Relaxed point defects in MgSnAsP (I212121)

Each is one defect in a periodic cell, named by the atoms that it adds and removes. Nearby atoms may have rearranged, and its site needn't be the most stable one. Unless it was free, the lattice is the bulk crystal's, which may come from another functional.

One interstitial P atom (As12Mg12P13Sn12, charge -1), loosely relaxed in r2SCAN:
49
Lattice="-2.9772 -9.0398 -5.8563 2.9772 -9.0398 5.8563 -11.9088 0 0" pbc="T T T"
P -4.491 -9.083 -5.803
Mg -8.994 -7.483 -4.494
Sn -5.992 -10.568 -4.432
Sn -11.902 -10.469 -4.419
Mg -2.976 -7.539 -4.437
As -4.423 -12.033 -2.953
As -7.507 -9.029 -2.951
As -10.439 -12.024 -2.933
As -1.529 -9.085 -2.851
As -4.455 -6.019 -2.938
As -10.182 -5.978 -2.72
Sn -12.201 -13.431 -1.618
Sn -5.913 -13.553 -1.464
Sn -11.883 -7.514 -1.459
Mg -8.948 -10.535 -1.375
Sn -5.975 -7.519 -1.444
Mg -2.969 -4.519 -1.441
Mg -3.027 -10.539 -1.338
Mg -8.824 -4.439 -1.206
P -11.169 -15.465 -0.79
P -7.355 -12.033 -0.056
P -1.532 -6.081 -0.075
P -4.461 -15.011 0.001
P -10.416 -8.986 -0.001
P -4.461 -8.944 -0.001
P -4.462 -3.036 -0.001
P -10.415 -2.88 -0.001
P -1.567 -12.032 0.055
P -7.394 -6.081 0.074
P -9.667 -15.466 0.789
Mg -0.1 -4.438 1.203
Mg -5.896 -10.538 1.336
Mg 0.025 -10.535 1.376
Sn -2.95 -7.518 1.445
Mg -5.954 -4.519 1.439
Sn -3.009 -13.551 1.463
Sn -8.95 -7.514 1.458
Sn -8.633 -13.433 1.614
As 1.257 -5.977 2.718
As -10.392 -12.024 2.932
As -7.395 -9.086 2.851
As -4.471 -6.019 2.938
As -4.501 -12.031 2.952
As -1.417 -9.028 2.951
Sn -2.931 -10.567 4.432
Sn -8.931 -10.469 4.418
Mg -5.95 -7.539 4.438
Mg 0.07 -7.482 4.493
P -4.433 -9.084 5.803

One interstitial P atom (As12Mg12P13Sn12, charge -3), loosely relaxed in r2SCAN:
49
Lattice="-2.9772 -9.0398 -5.8563 2.9772 -9.0398 5.8563 -11.9088 0 0" pbc="T T T"
Sn -12.509 -9.678 -4.986
P -10.109 -9.885 -4.474
Sn -5.886 -10.585 -4.381
Mg -2.993 -7.59 -4.361
Mg -8.922 -7.548 -4.287
As -10.699 -12.098 -3.024
As -7.372 -9.076 -2.864
As -4.44 -6.033 -2.874
As -4.411 -12.104 -2.825
As -10.364 -5.939 -2.837
As -1.723 -9.029 -2.641
Mg -9.009 -10.726 -1.666
Sn -11.927 -7.538 -1.454
Sn -11.783 -13.723 -1.394
Sn -5.969 -13.637 -1.391
Mg -2.894 -4.565 -1.375
Sn -5.879 -7.586 -1.346
Mg -2.987 -10.661 -1.17
Mg -8.895 -4.445 -1.211
P -10.275 -9.001 -0.206
P -1.456 -12.285 0.016
P -7.469 -12.103 -0.035
P -4.36 -3.011 -0.016
P -1.464 -0.091 0.021
P -10.35 -15.177 0.123
P -4.482 -15.076 0.091
P -7.386 -6.089 0.063
P -1.407 -6.034 0.06
P -10.48 -2.946 0.082
P -4.445 -9.027 0.153
Mg 0.151 -10.624 1.041
Sn -8.914 -13.583 1.439
Mg -5.977 -10.611 1.423
Sn -8.933 -7.59 1.418
Mg -6.008 -4.375 1.448
Sn -3 -13.592 1.496
Sn -2.905 -7.518 1.466
Mg 0.092 -4.545 1.507
As -1.15 -9.068 2.625
As 1.402 -12.065 2.835
As -7.441 -9.103 2.922
As -4.52 -6.031 2.908
As -4.447 -12.041 3.003
As 1.464 -6.179 3.018
Sn -2.612 -10.563 4.165
Sn -8.967 -10.646 4.395
Mg -5.924 -7.673 4.515
Mg -0.075 -7.645 4.536
P -3.755 -8.767 5.357

One interstitial P atom (As12Mg12P13Sn12, charge +2, atomic moments summing to 0.5 μB), loosely relaxed in r2SCAN:
49
Lattice="-2.9772 -9.0398 -5.8563 2.9772 -9.0398 5.8563 -11.9088 0 0" pbc="T T T"
Mg -8.892 -7.501 -4.515
Sn -6.095 -10.657 -4.447
Sn -11.788 -10.626 -4.432
Mg -3.794 -7.806 -4.32
As -13.257 -8.795 -3.071
As -4.433 -11.988 -2.967
As -7.467 -9.004 -2.964
As -10.241 -5.957 -2.913
As -4.495 -5.86 -2.916
As -10.343 -12.081 -2.834
Sn -5.92 -13.498 -1.457
Mg -3.013 -10.453 -1.458
Sn -6.002 -7.44 -1.461
Sn -11.999 -13.54 -1.44
Mg -8.916 -10.459 -1.37
Sn -11.792 -7.342 -1.373
Mg -2.903 -4.471 -1.378
Mg -8.877 -4.414 -1.344
P -7.399 -12.014 -0.053
P -4.432 -8.883 -0.096
P -10.196 -14.853 0.045
P -4.467 -14.948 -0.011
P -1.505 -12 -0.038
P -10.427 -8.95 -0.006
P -7.484 -6.042 0.009
P -1.464 -6.002 0.027
P -4.547 -3.083 -0.031
P -10.418 -2.914 0.027
P -7.333 -0.097 0.014
P -10.384 -16.904 0.612
Mg -5.913 -10.442 1.275
Sn -3.044 -13.434 1.408
Mg 0.03 -10.519 1.363
Sn -8.933 -7.512 1.44
Sn -2.954 -7.503 1.419
Mg -5.997 -4.569 1.403
Mg 0.019 -4.468 1.402
Sn -8.733 -13.393 1.56
As -10.397 -11.992 2.931
As -4.549 -11.946 2.89
As -7.373 -8.997 2.876
As -1.456 -9.034 2.884
As -4.442 -5.984 2.928
As 1.441 -6.034 2.937
Sn -2.927 -10.571 4.372
Sn -8.875 -10.478 4.408
Mg -5.774 -7.626 4.392
Mg -0.103 -7.484 4.43
P 1.216 -9.253 5.685

One interstitial P atom (As12Mg12P13Sn12, charge -2, atomic moments summing to 0.5 μB), loosely relaxed in r2SCAN:
49
Lattice="-2.9772 -9.0398 -5.8563 2.9772 -9.0398 5.8563 -11.9088 0 0" pbc="T T T"
Sn -12.557 -9.809 -4.775
Sn -5.889 -10.578 -4.393
P -10.115 -9.837 -4.381
Mg -3.006 -7.572 -4.39
Mg -8.874 -7.473 -4.336
As -10.591 -12.042 -3.073
As -7.388 -9.066 -2.895
As -4.447 -6.036 -2.889
As -4.419 -12.09 -2.837
As -10.352 -5.936 -2.843
As -1.789 -8.964 -2.568
Mg -8.965 -10.688 -1.595
Sn -11.783 -13.698 -1.449
Sn -5.967 -13.624 -1.41
Sn -5.894 -7.58 -1.367
Sn -11.891 -7.525 -1.433
Mg -2.898 -4.576 -1.386
Mg -8.884 -4.437 -1.226
Mg -3.02 -10.679 -1.149
P -10.276 -9.007 -0.166
P -4.445 -15.042 0.049
P -1.439 -12.273 0
P -7.468 -12.126 -0.025
P -7.399 -6.096 0.049
P -4.35 -3.01 -0.024
P -1.461 -0.091 0.007
P -10.34 -15.21 0.071
P -4.475 -9.022 0.146
P -1.418 -6.04 0.054
P -10.51 -2.964 0.065
Mg 0.13 -10.614 1.075
Sn -8.921 -13.617 1.427
Mg -5.983 -10.62 1.424
Sn -8.916 -7.59 1.437
Mg -5.968 -4.429 1.4
Sn -2.98 -13.582 1.478
Sn -2.917 -7.523 1.451
Mg 0.051 -4.55 1.499
As -1.179 -9.058 2.649
As 1.393 -12.092 2.818
As -7.433 -9.124 2.949
As -4.511 -6.044 2.911
As -4.432 -12.041 2.986
As 1.47 -6.157 2.987
Sn -2.618 -10.574 4.176
Sn -8.995 -10.659 4.377
Mg -5.892 -7.686 4.503
Mg -0.046 -7.625 4.518
P -3.806 -8.823 5.412

One interstitial As atom (As13Mg12P12Sn12, charge +1), relaxed in r2SCAN:
49
Lattice="-2.9772 -9.0398 -5.8563 2.9772 -9.0398 5.8563 -11.9088 0 0" pbc="T T T"
P -10.062 -9.267 -5.698
Sn -11.93 -10.446 -4.457
Mg -3.169 -7.719 -4.461
Sn -6.056 -10.623 -4.389
Mg -8.815 -7.477 -4.421
As -10.448 -11.993 -2.959
As -4.385 -11.945 -2.914
As -7.483 -9.047 -2.881
As -1.537 -9.001 -2.9
As -4.476 -6.052 -2.949
As -10.348 -5.999 -2.948
Sn -12.127 -13.355 -1.574
Sn -11.899 -7.491 -1.473
Mg -2.922 -4.598 -1.456
Sn -5.87 -13.413 -1.396
Mg -8.966 -10.531 -1.367
Sn -5.994 -7.499 -1.41
Mg -8.938 -4.459 -1.386
Mg -3.037 -10.411 -1.305
P -10.44 -16.915 -0.637
P -4.459 -14.943 0.016
P -1.576 -11.977 0.028
P -7.348 -11.912 0.042
P -10.429 -8.951 -0.021
P -7.498 -6.028 -0.003
P -1.427 -6.026 -0.019
P -4.398 -3.167 0.017
P -10.418 -2.882 -0.046
P -1.669 -0.14 0.002
As -10.742 -14.769 0.123
P -4.467 -8.848 0.087
Mg -0.026 -4.399 1.33
Sn -8.782 -13.468 1.394
Mg -0.004 -10.484 1.352
Sn -9.065 -7.391 1.4
Mg -6.036 -4.523 1.4
Sn -2.98 -13.513 1.457
Mg -5.865 -10.388 1.491
Sn -2.905 -7.423 1.465
As -10.466 -12.081 2.831
As -1.434 -9.013 2.947
As 1.301 -5.958 2.916
As -4.473 -12 2.963
As -7.575 -8.839 3.048
As -4.421 -5.874 2.956
Sn -2.796 -10.686 4.435
Sn -9.074 -10.586 4.424
Mg -5.167 -7.794 4.409
Mg -0.042 -7.509 4.526

One interstitial As atom (As13Mg12P12Sn12, charge +3), loosely relaxed in r2SCAN:
49
Lattice="-2.9772 -9.0398 -5.8563 2.9772 -9.0398 5.8563 -11.9088 0 0" pbc="T T T"
P -4.396 -9.191 -5.67
Sn -6.167 -10.76 -4.459
Sn -11.845 -10.608 -4.546
Mg -8.927 -7.555 -4.515
As -3.978 -9.044 -3.237
As -4.395 -11.987 -2.952
As -13.361 -8.981 -3.029
As -10.378 -6.049 -2.974
As -10.357 -11.964 -2.943
As -7.45 -9.038 -2.946
As -4.394 -6.191 -2.943
Sn -11.834 -13.511 -1.502
Sn -5.932 -13.492 -1.379
Mg -8.918 -10.501 -1.352
Mg -8.879 -4.596 -1.411
Mg -2.899 -4.59 -1.419
Sn -5.999 -7.562 -1.305
Sn -11.87 -7.393 -1.35
Mg -2.817 -10.624 -1.201
P -10.149 -14.812 -0.166
P -4.546 -3.104 -0.14
P -4.474 -15.004 0.008
P -7.367 -11.975 0.018
P -10.433 -8.976 -0.008
P -4.367 -8.965 0.048
P -10.355 -3.06 -0.013
P -1.359 -12.173 0.078
P -7.476 -6.096 0.069
P -1.456 -6.008 0.072
Mg 0.301 -16.248 1.097
Sn -2.936 -13.62 1.413
Mg -5.862 -10.525 1.424
Mg 0.053 -10.526 1.407
Mg -5.992 -4.529 1.398
Mg 0.099 -4.536 1.444
Sn -8.822 -13.427 1.467
Sn -8.953 -7.57 1.5
Sn -2.886 -7.491 1.513
As -4.439 -12.133 2.908
As -4.412 -5.937 2.906
As 1.487 -12.021 2.967
As -7.373 -9.028 2.978
As -1.378 -9.042 2.979
As 1.489 -6.061 3.03
Sn -2.975 -10.56 4.348
Sn -8.818 -10.609 4.45
Mg -5.824 -7.5 4.417
Mg 0.019 -7.523 4.594
P -4.427 -9.097 5.801

One interstitial As atom (As13Mg12P12Sn12, charge -1), loosely relaxed in r2SCAN:
49
Lattice="-2.9772 -9.0398 -5.8563 2.9772 -9.0398 5.8563 -11.9088 0 0" pbc="T T T"
P -4.488 -9.104 -5.775
Mg -9.004 -7.476 -4.48
Sn -5.982 -10.588 -4.403
Sn -11.874 -10.49 -4.384
Mg -2.999 -7.569 -4.398
As -10.406 -12.054 -2.903
As -4.401 -12.044 -2.928
As -7.499 -9.029 -2.944
As -4.439 -6.031 -2.897
As -1.503 -9.103 -2.821
As -10.137 -5.963 -2.672
Sn -12.145 -13.488 -1.575
Sn -5.885 -13.568 -1.439
Mg -8.919 -10.542 -1.362
Sn -11.853 -7.516 -1.436
Sn -5.959 -7.542 -1.421
Mg -2.931 -4.534 -1.42
Mg -2.99 -10.571 -1.308
Mg -8.777 -4.442 -1.153
P -11.16 -15.553 -0.763
P -4.441 -15.03 0.024
P -7.299 -12.009 -0.047
P -10.394 -9.004 0.013
P -4.42 -8.954 0.012
P -1.496 -6.088 -0.047
P -4.432 -3.058 0.015
P -10.39 -2.891 0.031
P -1.527 -12.073 0.078
P -7.363 -6.107 0.112
As -9.543 -15.531 0.902
Mg -0.07 -4.449 1.237
Mg 0.048 -10.551 1.391
Mg -5.839 -10.543 1.357
Sn -2.986 -13.573 1.487
Sn -8.937 -7.537 1.478
Sn -2.919 -7.527 1.461
Mg -5.92 -4.534 1.457
Sn -8.561 -13.363 1.661
As 1.284 -5.994 2.748
As -7.384 -9.122 2.85
As -4.473 -12.051 2.976
As -10.365 -12.017 2.966
As -1.395 -9.047 2.965
As -4.438 -6.031 2.953
Mg -5.932 -7.571 4.404
Sn -2.904 -10.585 4.455
Sn -8.907 -10.472 4.458
Mg 0.083 -7.503 4.51
P -4.42 -9.101 5.815

One interstitial As atom (As13Mg12P12Sn12, charge -3), relaxed in r2SCAN:
49
Lattice="-2.9772 -9.0398 -5.8563 2.9772 -9.0398 5.8563 -11.9088 0 0" pbc="T T T"
P -10.297 -9.147 -5.776
Sn -11.83 -10.651 -4.484
Sn -5.855 -10.438 -4.509
Mg -8.809 -7.502 -4.481
Mg -2.975 -7.557 -4.435
As -4.375 -12.039 -3.177
As -13.36 -9.148 -3.007
As -10.439 -6.032 -3.012
As -10.304 -12.117 -2.937
As -7.443 -9.075 -2.93
As -4.339 -6.026 -2.836
Mg -8.912 -4.508 -1.552
Sn -11.879 -13.571 -1.472
Mg -2.966 -10.686 -1.506
Sn -11.858 -7.602 -1.502
Sn -5.92 -7.568 -1.461
Mg -8.842 -10.62 -1.361
Mg -2.979 -4.578 -1.159
Mg -8.723 -16.39 -0.961
Sn -6.636 -14.286 -0.796
P -4.355 -9.087 -0.193
P -7.414 -5.98 -0.15
P -10.351 -2.918 -0.193
P -1.405 -12.056 -0.038
P -10.316 -9.008 -0.031
P -1.389 -6.181 -0.026
P -4.471 -2.9 0.031
P -4.296 -14.978 0.102
P -10.487 -14.949 0.118
P -7.49 -12.058 0.213
Mg 0.089 -4.458 1.172
Mg -5.872 -10.429 1.345
Mg 0.039 -10.482 1.364
Sn -8.81 -7.469 1.361
Sn -3.055 -7.484 1.445
Mg -5.77 -4.586 1.438
Sn -2.821 -13.537 1.47
Sn -9.09 -13.426 1.595
As -5.33 -6.903 2.462
As -3.153 -4.754 2.577
As -10.414 -5.969 2.809
As -4.402 -11.999 2.859
As -1.442 -8.956 2.885
As -7.189 -8.811 2.953
As 1.249 -12.03 3.091
Sn -8.932 -10.411 4.263
Sn -2.895 -10.513 4.374
Mg 0.005 -7.409 4.413
P 1.515 -8.952 5.76

One interstitial As atom (As13Mg12P12Sn12, charge +2, atomic moments summing to 0.5 μB), loosely relaxed in r2SCAN:
49
Lattice="-2.9772 -9.0398 -5.8563 2.9772 -9.0398 5.8563 -11.9088 0 0" pbc="T T T"
P -4.386 -9.219 -5.736
Sn -11.808 -10.611 -4.509
Mg -8.918 -7.523 -4.484
Mg -2.768 -7.135 -4.543
Sn -6.193 -10.725 -4.427
As -3.763 -9.358 -3.432
As -10.346 -5.982 -2.959
As -4.45 -12.068 -2.92
As -10.331 -12.031 -2.935
As -13.278 -9.064 -2.948
As -7.481 -9.03 -2.928
As -4.428 -5.99 -2.926
Sn -11.839 -13.539 -1.469
Sn -5.984 -13.575 -1.388
Mg -8.939 -10.507 -1.359
Sn -5.882 -7.578 -1.438
Sn -11.846 -7.353 -1.362
Mg -8.843 -4.551 -1.38
Mg -2.93 -4.516 -1.395
Mg -2.851 -10.679 -1.198
P -10.204 -14.894 -0.108
P -4.563 -3.065 -0.109
P -4.455 -14.981 0.046
P -7.394 -12.012 -0.009
P -4.352 -8.989 0.016
P -10.428 -8.947 -0.011
P -7.41 -6.136 -0.014
P -10.352 -3.033 0.007
P -7.393 -0.037 -0.016
P -1.355 -12.158 0.09
P -1.473 -5.992 0.057
Sn -8.845 -13.446 1.45
Mg -5.904 -10.495 1.356
Mg 0.048 -10.489 1.403
Mg -5.984 -4.578 1.372
Mg 0.077 -4.523 1.438
Sn -2.972 -13.524 1.472
Sn -8.91 -7.541 1.457
Sn -2.897 -7.512 1.488
As -4.504 -12.019 2.911
As 1.482 -12.02 2.939
As -7.378 -9.038 2.943
As -4.467 -6.021 2.907
As -1.364 -9.005 2.996
As 1.503 -6.052 2.995
Sn -8.818 -10.618 4.41
Sn -2.976 -10.519 4.359
Mg -5.875 -7.555 4.446
Mg 0.046 -7.482 4.608

One interstitial As atom (As13Mg12P12Sn12, charge -2, atomic moments summing to 0.5 μB), relaxed in r2SCAN:
49
Lattice="-2.9772 -9.0398 -5.8563 2.9772 -9.0398 5.8563 -11.9088 0 0" pbc="T T T"
P -10.322 -9.158 -5.778
Sn -11.845 -10.662 -4.462
Sn -5.85 -10.402 -4.531
Mg -8.814 -7.557 -4.468
Mg -2.985 -7.553 -4.409
As -4.272 -11.909 -3.202
As -13.362 -9.141 -2.985
As -10.395 -6.041 -3.021
As -10.321 -12.12 -2.923
As -7.427 -9.085 -2.91
As -4.383 -6.013 -2.855
Sn -11.897 -13.574 -1.457
Sn -11.825 -7.602 -1.525
Mg -8.875 -4.546 -1.518
Mg -8.846 -10.628 -1.365
Mg -2.974 -10.602 -1.407
Sn -5.928 -7.552 -1.443
Mg -2.964 -4.554 -1.226
Sn -6.636 -14.321 -0.951
P -10.333 -2.947 -0.189
P -4.391 -9.009 -0.08
P -1.367 -6.155 -0.085
P -7.386 -6 -0.066
P -1.438 -12.076 -0.022
P -10.304 -9.006 -0.03
P -4.44 -2.878 -0.007
P -10.5 -14.963 0.125
P -4.349 -15.049 0.078
P -7.47 -12.122 0.136
Mg 0.079 -4.458 1.176
Mg 0.028 -10.482 1.339
Sn -2.891 -13.558 1.443
Mg -5.915 -10.469 1.359
Sn -8.842 -7.474 1.404
Mg -5.745 -4.518 1.433
Sn -2.978 -7.409 1.456
Sn -9.04 -13.462 1.557
As -3.007 -4.631 2.507
As -5.196 -6.739 2.611
As -10.432 -5.952 2.816
As -4.433 -12.017 2.865
As -1.446 -8.964 2.874
As 1.309 -12.02 3.03
As -7.333 -8.938 2.994
Sn -8.948 -10.482 4.339
Sn -2.918 -10.513 4.357
Mg 0.001 -7.419 4.382
Mg -5.942 -7.537 4.874
P 1.533 -8.926 5.732

One interstitial Sn atom (As12Mg12P12Sn13, charge +4), relaxed in r2SCAN:
49
Lattice="-2.9772 -9.0398 -5.8563 2.9772 -9.0398 5.8563 -11.9088 0 0" pbc="T T T"
Mg -8.978 -7.308 -4.633
Sn -12.243 -10.643 -4.451
Sn -5.632 -10.438 -4.491
Mg -2.94 -7.528 -4.433
Sn -8.941 -10.557 -4.162
As -7.283 -8.825 -3.157
As -10.596 -12.246 -3.095
As -4.382 -12.04 -2.924
As -1.543 -9.031 -2.86
As -4.489 -6.068 -2.925
As -10.396 -6.01 -2.942
Sn -5.975 -13.492 -1.485
Sn -11.878 -7.515 -1.441
Mg -8.952 -4.555 -1.359
Mg -2.944 -4.632 -1.399
Mg -2.957 -10.574 -1.333
Sn -5.871 -7.49 -1.27
Sn -11.999 -13.691 -1.225
Mg -8.935 -10.508 -1.204
P -4.451 -14.941 -0.112
P -10.56 -3.049 -0.107
P -7.457 -12.091 -0.003
P -4.433 -9.036 0.041
P -10.411 -8.947 0.026
P -7.495 -6.12 -0.012
P -1.491 -6.106 0.004
P -7.431 -0.244 0.042
P -10.371 -15.021 0.092
P -1.5 -12.108 0.069
P -4.484 -2.817 0.065
Mg 0.021 -10.538 1.342
Mg -5.918 -4.742 1.333
Sn -3.018 -13.587 1.443
Mg -5.959 -10.563 1.353
Sn -2.957 -7.546 1.443
Mg -0.051 -4.553 1.363
Sn -8.945 -13.502 1.499
Sn -8.887 -7.562 1.51
As -4.562 -12.121 2.901
As 1.379 -12.033 2.947
As -7.332 -9.067 2.948
As -1.396 -9.009 2.891
As -10.4 -5.971 2.892
As -4.459 -6.066 2.965
Sn -2.969 -10.571 4.155
Sn -8.94 -10.535 4.33
Mg 0.014 -7.467 4.443
Mg -5.987 -7.473 4.5
P 1.612 -8.965 5.734

One interstitial Sn atom (As12Mg12P12Sn13, charge +2), relaxed in r2SCAN:
49
Lattice="-2.9772 -9.0398 -5.8563 2.9772 -9.0398 5.8563 -11.9088 0 0" pbc="T T T"
P -10.299 -9.205 -5.73
Mg -8.872 -7.527 -4.467
Mg -3 -7.514 -4.508
Sn -11.949 -10.594 -4.429
Sn -5.89 -10.504 -4.42
As -4.406 -12.065 -2.962
As -1.559 -9.054 -2.994
As -10.378 -6.045 -2.954
As -10.433 -12.116 -2.929
As -7.449 -9.047 -2.932
As -4.442 -6.009 -2.925
Sn -11.965 -7.539 -1.536
Sn -5.917 -13.492 -1.418
Mg -8.884 -10.609 -1.448
Mg -3.046 -10.491 -1.419
Sn -5.937 -7.54 -1.449
Mg -2.895 -4.543 -1.427
Mg -8.976 -4.546 -1.33
Sn -12.117 -13.367 -1.242
P -10.57 -9.161 -0.184
P -4.298 -2.894 -0.109
P -4.465 -14.998 -0.006
P -10.451 -14.949 0.005
P -7.41 -12.058 0.004
P -4.477 -8.979 0.005
P -7.469 -6.133 0.026
P -1.466 -6.095 -0.02
P -10.456 -2.977 -0.012
P -1.689 -11.965 0.141
Mg -5.757 -4.377 1.172
Sn -9.118 -7.776 1.256
Sn -8.876 -13.521 1.43
Mg -5.909 -10.541 1.396
Mg -0.059 -10.529 1.442
Sn -2.95 -7.558 1.4
Mg 0.011 -4.552 1.361
Sn -3.073 -13.563 1.528
As -10.428 -12.042 2.881
As -7.422 -9.031 2.929
As -10.387 -6.037 2.915
Sn -7.316 -6.039 2.918
As -4.448 -6.017 2.938
As -4.546 -12.05 3.024
As -1.454 -8.978 2.967
Sn -2.931 -10.555 4.394
Sn -8.959 -10.549 4.428
Mg 0.02 -7.489 4.497
Mg -5.772 -7.679 4.699
P 1.504 -9.048 5.832

One interstitial Sn atom (As12Mg12P12Sn13, charge +1, atomic moments summing to 0.6 μB), relaxed in r2SCAN:
49
Lattice="-2.9772 -9.0398 -5.8563 2.9772 -9.0398 5.8563 -11.9088 0 0" pbc="T T T"
P -10.331 -9.149 -5.767
Mg -8.855 -7.533 -4.473
Mg -3.006 -7.483 -4.542
Sn -11.933 -10.58 -4.434
Sn -5.859 -10.53 -4.423
As -4.362 -12.073 -2.95
As -1.589 -9.043 -3.037
As -10.363 -6.057 -2.954
As -10.472 -12.149 -2.942
As -7.412 -9.059 -2.947
As -4.432 -5.999 -2.923
Sn -11.961 -7.583 -1.567
Mg -8.828 -10.694 -1.529
Sn -5.89 -13.527 -1.432
Mg -3.03 -10.473 -1.401
Sn -5.925 -7.536 -1.439
Mg -2.882 -4.554 -1.404
Mg -8.973 -4.565 -1.312
Sn -12.224 -13.272 -1.163
P -10.596 -9.327 -0.344
P -4.323 -2.921 -0.077
P -4.424 -14.984 0.025
P -10.483 -14.895 -0.006
P -7.372 -12.076 0.005
P -4.452 -8.959 0.022
P -7.504 -6.186 0.015
P -1.415 -6.11 -0.019
P -10.441 -2.979 -0.002
P -1.722 -11.833 0.288
Sn -9.245 -7.865 1.155
Mg -5.805 -4.431 1.194
Sn -8.867 -13.538 1.42
Mg -5.899 -10.524 1.406
Sn -2.926 -7.523 1.428
Mg 0.061 -4.578 1.385
Mg -0.007 -10.479 1.497
Sn -3.074 -13.52 1.572
As -10.411 -12.062 2.896
As -7.46 -9.024 2.885
As -10.306 -6.031 2.939
Sn -7.517 -6.043 2.895
As -4.46 -6.003 2.929
As -1.426 -8.932 3.009
As -4.56 -12.023 3.07
Sn -8.924 -10.56 4.413
Sn -2.916 -10.529 4.416
Mg 0.073 -7.45 4.521
Mg -5.826 -7.633 4.62
P 1.52 -9.072 5.82

P in place of one Mg atom (As12Mg11P13Sn12, charge +3), relaxed in r2SCAN:
48
Lattice="-2.9772 -9.0398 -5.8563 2.9772 -9.0398 5.8563 -11.9088 0 0" pbc="T T T"
P -4.288 -8.868 -5.729
Sn -11.913 -10.583 -4.491
Mg -8.938 -7.535 -4.492
P -2.978 -7.515 -4.452
Sn -5.915 -10.517 -4.321
As -4.308 -6.121 -3.051
As -1.634 -8.928 -3.048
As -10.437 -12.056 -2.891
As -4.435 -12.085 -2.892
As -7.49 -9.034 -2.922
As -10.401 -6.037 -2.921
Sn -12.015 -13.615 -1.488
Sn -6.01 -13.577 -1.43
Mg -8.954 -10.555 -1.368
Mg -3.056 -10.536 -1.368
Sn -5.92 -7.622 -1.429
Sn -11.948 -7.442 -1.412
Mg -8.905 -4.531 -1.401
Mg -2.894 -4.496 -1.351
P -1.454 -12.065 -0.05
P -10.439 -8.969 -0.067
P -7.351 -6.035 -0.068
P -4.483 -15.028 -0.026
P -7.551 -12.174 0.011
P -1.554 -6.081 0.05
P -10.433 -2.976 -0.039
P -4.375 -2.905 -0.008
P -7.42 -0.082 0.003
P -4.466 -9.029 0.059
P -10.596 -15.2 0.155
Sn -2.961 -13.553 1.304
Mg 0.005 -10.488 1.345
Sn -8.882 -7.516 1.336
Mg -0.035 -4.502 1.342
Mg -5.958 -10.671 1.366
Mg -5.918 -4.454 1.366
Sn -3.024 -7.538 1.523
Sn -8.98 -13.54 1.585
As -7.35 -9.019 2.833
As -10.457 -6.057 2.812
As -4.395 -12.129 2.925
As 1.417 -11.933 2.989
As -1.429 -9.025 2.955
As -4.58 -6.017 2.977
Sn -8.811 -10.462 4.386
Sn -2.933 -10.549 4.403
Mg -5.968 -7.612 4.514
Mg 0.021 -7.453 4.455

P in place of one Mg atom (As12Mg11P13Sn12, charge +1), loosely relaxed in r2SCAN:
48
Lattice="-2.9772 -9.0398 -5.8563 2.9772 -9.0398 5.8563 -11.9088 0 0" pbc="T T T"
P -4.498 -9.135 -5.621
P -2.977 -7.535 -4.625
Sn -11.952 -10.53 -4.47
Mg -8.944 -7.532 -4.49
Sn -6.074 -10.724 -4.437
As -1.669 -8.894 -3.053
As -4.276 -6.169 -3.085
As -7.506 -9.098 -2.981
As -10.376 -5.969 -2.956
As -4.457 -12.093 -2.943
As -10.436 -12.025 -2.928
Sn -5.914 -7.658 -1.509
Sn -11.949 -7.412 -1.483
Sn -11.88 -13.586 -1.407
Sn -5.953 -13.549 -1.421
Mg -8.957 -10.531 -1.377
Mg -3.065 -10.531 -1.422
Mg -8.89 -4.552 -1.367
Mg -2.891 -4.528 -1.437
P -1.485 -12.061 -0.075
P -10.489 -8.971 -0.069
P -7.397 -6.15 -0.066
P -4.548 -3.106 -0.084
P -4.463 -15.046 -0.022
P -7.351 -11.972 -0.022
P -4.419 -8.981 0.038
P -1.497 -6.028 0.041
P -10.417 -2.989 -0.016
P -7.45 -0.059 -0.014
P -10.382 -14.903 0.231
Sn -2.928 -13.582 1.324
Mg -5.891 -10.518 1.44
Mg -0.035 -10.504 1.354
Sn -8.923 -7.578 1.397
Mg -6.03 -4.561 1.371
Mg 0.048 -4.537 1.419
Sn -8.828 -13.347 1.48
Sn -2.989 -7.483 1.499
As -4.435 -12.145 2.9
As 1.466 -11.926 2.957
As -7.397 -9.009 2.984
As -1.462 -9.029 2.961
As 1.502 -6.079 2.954
As -4.552 -5.993 2.988
Sn -2.991 -10.575 4.393
Sn -8.933 -10.48 4.5
Mg 0.052 -7.586 4.541
Mg -6.003 -7.468 4.587

As in place of one Mg atom (As13Mg11P12Sn12, charge +3), relaxed in r2SCAN:
48
Lattice="-2.9772 -9.0398 -5.8563 2.9772 -9.0398 5.8563 -11.9088 0 0" pbc="T T T"
P -4.37 -8.944 -5.79
Sn -11.891 -10.592 -4.5
Mg -8.935 -7.536 -4.495
As -2.968 -7.527 -4.431
Sn -5.937 -10.539 -4.332
As -1.559 -9.005 -2.972
As -4.379 -6.057 -2.995
As -4.435 -12.083 -2.902
As -10.417 -12.048 -2.898
As -7.489 -9.033 -2.928
As -10.394 -6.036 -2.929
Sn -12.003 -13.588 -1.5
Sn -6.004 -13.574 -1.439
Mg -3.065 -10.553 -1.352
Mg -8.945 -10.546 -1.366
Sn -5.947 -7.614 -1.415
Sn -11.918 -7.446 -1.399
Mg -8.913 -4.535 -1.396
Mg -2.892 -4.488 -1.343
P -4.488 -15.023 -0.026
P -7.53 -12.159 0.005
P -1.456 -12.069 -0.041
P -10.427 -8.973 -0.047
P -1.54 -6.08 0.039
P -7.375 -6.04 -0.05
P -10.432 -2.981 -0.031
P -4.398 -2.92 -0.014
P -7.416 -0.076 -0.004
P -10.527 -15.121 0.087
P -4.47 -9.018 0.05
Sn -2.987 -13.534 1.311
Mg 0.006 -10.495 1.348
Mg -0.028 -4.51 1.35
Mg -5.958 -10.646 1.365
Sn -8.888 -7.52 1.362
Mg -5.925 -4.469 1.364
Sn -3.015 -7.534 1.506
Sn -8.961 -13.53 1.567
As -10.455 -6.052 2.834
As -4.422 -12.113 2.93
As -7.358 -9.023 2.852
As -1.437 -9.031 2.942
As 1.426 -11.949 2.977
As -4.566 -6.017 2.963
Sn -8.819 -10.484 4.386
Sn -2.938 -10.547 4.397
Mg -0.005 -7.454 4.442
Mg -5.949 -7.606 4.497
